Relaxed surfaces of La5B2N6 (C2/m)

Miller indices refer to the conventional cell with roughly a = 12.6 Å, b = 3.7 Å, c = 9.1 Å, beta = 106.0°. A slab's termination, or an adsorbate's site, needn't be the most stable one. Unless it was free, the lattice is the bulk crystal's, which may come from another functional.

A (311) slab (10 B, 25 La and 30 N atoms), relaxed in r2SCAN:
65
Lattice="8.3802 0 0 0.6311 9.757 0 0 0 26.7825" pbc="T T F"
N 5.448 0.092 7.815
La 3.77 8.917 7.978
B 6.871 8.793 8.057
La 8.297 1.048 8.305
N 2.319 1.431 8.429
N 2.514 6.694 8.367
La 4.903 2.498 8.547
N 7.76 7.971 8.613
N 7.459 3.164 8.704
La 1.62 4.298 8.802
N 4.182 4.766 8.973
B 3.689 6.168 9.047
La 6.621 5.787 9.086
B 4.424 7.275 10.272
La 1.375 7.665 10.263
N 3.861 8.659 10.413
N 8.484 5.457 10.613
N 8.263 0.566 10.674
La 6.424 9.364 10.757
La 2.454 1.248 10.946
N 5.001 2.004 10.892
N 5.558 6.811 11.11
La 7.48 2.924 11.229
N 1.748 3.617 11.296
B 1.198 4.981 11.509
La 4.171 4.611 11.554
B 1.876 6.067 12.752
La 7.318 6.383 12.778
N 1.335 7.438 12.92
La 3.966 8.098 13.068
N 6.031 4.167 13.161
N 6.446 9.092 13.245
La 0 0 13.391
N 2.566 0.665 13.538
N 2.981 5.59 13.622
La 5.045 1.659 13.715
N 7.676 2.319 13.863
La 1.693 3.374 14.004
B 7.135 3.69 14.031
La 4.84 5.146 15.228
B 7.813 4.776 15.273
N 7.264 6.139 15.487
La 1.531 6.833 15.554
N 3.454 2.946 15.672
La 6.557 8.509 15.836
N 4.011 7.753 15.891
La 2.588 0.393 16.025
N 0.749 9.191 16.109
N 0.528 4.3 16.169
N 5.151 1.098 16.369
La 7.637 2.092 16.519
B 4.587 2.482 16.511
B 5.322 3.589 17.735
La 2.391 3.97 17.697
N 4.829 4.991 17.81
La 7.391 5.459 17.98
N 1.552 6.593 18.079
N 1.252 1.786 18.17
La 4.109 7.259 18.236
N 6.497 3.063 18.415
N 6.692 8.326 18.354
La 0.714 8.709 18.478
B 2.141 0.964 18.725
La 5.242 0.84 18.805
N 3.563 9.665 18.967

A (111) slab (8 B, 20 La and 24 N atoms), relaxed in r2SCAN:
52
Lattice="6.5469 0 0 -1.282 9.6929 0 0 0 28.3435" pbc="T T F"
La 1.852 8.899 7.965
N 1.786 5.781 8.413
B 0.632 6.452 8.398
N -0.272 7.444 8.574
N 2.109 0.943 8.857
La 1.283 3.503 9.355
La 4.131 6.027 9.379
La -1.225 9.684 9.599
N 2.983 8.448 9.931
N 5.714 2.166 10.194
N 3.563 3.692 10.183
B 5.004 3.435 10.442
La 3.39 1.11 10.935
La 0.937 7.117 11.136
B 5.896 4.726 11.323
N 0.777 4.515 11.685
N 5.177 5.994 11.687
N -0.144 9.304 11.765
La 0.113 2.128 12.594
La 3.114 4.498 12.551
La 4.25 8.129 12.635
N 4.582 0.622 13.337
N 2.486 2.112 13.328
N 2.004 7.014 13.449
B 3.898 1.885 13.713
La 0.978 9.188 14.137
La -0.13 5.548 14.206
B 4.779 3.159 14.63
N 5.391 7.722 14.894
N -0.356 2.931 15.016
N 4.095 4.421 15.006
La 2.017 2.916 15.75
La 3.146 6.607 15.708
La 5.563 0.545 15.792
N 0.992 5.433 16.578
N 1.353 0.529 16.658
N 2.218 8.743 16.656
B 2.781 0.317 17.021
La -0.089 7.619 17.208
La 5.287 3.934 17.408
B 3.673 1.608 17.902
N 2.963 2.878 18.149
N 5.115 1.351 18.16
N 4.412 6.289 18.412
La 2.073 5.052 18.744
La 0.847 1.541 18.989
La 3.264 8.71 18.964
N 0.021 4.101 19.486
N 1.12 7.293 19.77
B 0.216 8.285 19.945
N -0.938 8.955 19.931
La 5.543 5.837 20.379

A (010) slab (12 B, 30 La and 36 N atoms), relaxed in r2SCAN:
78
Lattice="9.0507 0 0 3.3665 12.101 0 0 0 24.8874" pbc="T T F"
B 3.462 1.097 7.686
B 8.956 11.004 7.686
La 0 0 7.811
La 4.404 4.47 7.838
La 8.013 7.631 7.838
N 2.414 0.291 7.855
N 4.316 2.099 7.935
La 8.658 3.824 7.935
La 3.759 8.277 7.935
N 8.101 10.003 7.935
N 10.003 11.81 7.855
N 1.845 4.155 8.316
N 10.572 7.946 8.316
N 8.816 1.832 9.314
N 3.602 10.269 9.314
N 6.332 3.984 9.474
B 6.794 5.392 9.475
N 8.261 5.711 9.524
N 4.156 6.39 9.524
B 5.623 6.709 9.475
N 6.086 8.117 9.474
La 6.076 1.527 9.563
La 6.341 10.574 9.563
La 2.282 2.308 9.75
La 10.136 9.793 9.75
La 1.683 6.051 9.782
La 0 0 11.505
B 3.918 0.645 11.511
N 4.351 2.077 11.535
La 4.706 4.551 11.515
La 7.711 7.55 11.515
N 8.066 10.024 11.535
B 8.499 11.456 11.511
N 2.468 0.298 11.554
La 8.406 3.783 11.589
La 4.011 8.318 11.589
N 9.949 11.803 11.554
N 1.837 4.142 11.782
N 10.58 7.959 11.782
N 8.897 1.908 13.105
N 3.52 10.193 13.105
La 2.328 2.267 13.299
N 8.266 5.752 13.333
N 4.151 6.349 13.333
La 10.089 9.834 13.299
La 6.028 1.5 13.373
N 6.383 3.973 13.353
B 6.816 5.405 13.376
La 1.683 6.051 13.382
B 5.601 6.696 13.376
N 6.034 8.128 13.353
La 6.389 10.601 13.373
La 0 0 15.105
La 8.452 3.742 15.138
La 3.965 8.359 15.138
La 4.658 4.524 15.325
La 7.759 7.577 15.325
N 2.473 0.339 15.363
B 3.94 0.658 15.413
N 4.402 2.067 15.413
N 8.015 10.034 15.413
B 8.477 11.443 15.413
N 9.945 11.762 15.363
N 1.918 4.218 15.574
N 10.499 7.883 15.574
N 8.889 1.895 16.571
N 3.528 10.206 16.571
La 6.33 1.581 17.049
La 2.076 2.226 16.952
N 6.418 3.952 16.952
N 8.32 5.759 17.032
N 4.097 6.342 17.032
N 6 8.149 16.952
La 10.341 9.875 16.952
La 6.088 10.52 17.049
La 1.683 6.051 17.076
B 7.272 4.953 17.202
B 5.145 7.148 17.202

A (310) slab (8 B, 20 La and 24 N atoms), relaxed in r2SCAN:
52
Lattice="8.3802 0 0 -1.8179 8.8662 0 0 0 26.6113" pbc="T T F"
N 5.761 3.689 8.204
B 7.051 3.644 8.829
La 1.718 3.167 8.931
La 5.045 1.659 9.075
N 7.784 2.387 9.106
N 2.444 0.798 9.308
La 6.545 8.851 9.321
La 5.084 5.497 9.509
La 1.509 7.372 9.498
N 3.985 8.093 9.509
N -1.013 6.542 9.584
B -0.524 5.157 9.67
N 3.547 3.476 10.513
N 0.676 4.837 10.451
B 4.665 3.253 11.469
La 7.64 2.884 11.631
N 5.201 1.89 11.687
N 0.081 0.188 11.775
La 2.565 1.19 11.799
N 1.534 7.63 11.863
La 4.096 8.338 11.927
N 4.85 6.007 12.147
La 2.434 4.964 12.244
La -0.898 6.692 12.15
B 5.382 4.642 12.356
N 1.123 2.956 13.266
N 6.472 4.404 13.345
B 2.214 2.718 14.255
La 5.161 2.396 14.367
La 0.113 0.668 14.461
N 2.745 1.353 14.465
La 1.681 7.888 14.684
N 4.243 8.596 14.748
La 5.03 6.17 14.813
N -0.865 7.172 14.836
N 2.394 5.47 14.924
La -0.045 4.476 14.981
B 2.93 4.107 15.143
N 4.048 3.884 16.098
N 6.92 2.523 16.161
B -0.26 2.203 16.941
N 0.228 0.818 17.027
La 2.512 1.863 17.102
N 1.792 8.133 17.102
La 4.269 8.854 17.113
N 5.152 6.562 17.303
La -0.768 7.375 17.29
N -0.189 4.973 17.506
La 2.551 5.701 17.536
La 5.877 4.193 17.68
B 0.544 3.716 17.782
N 1.834 3.671 18.407
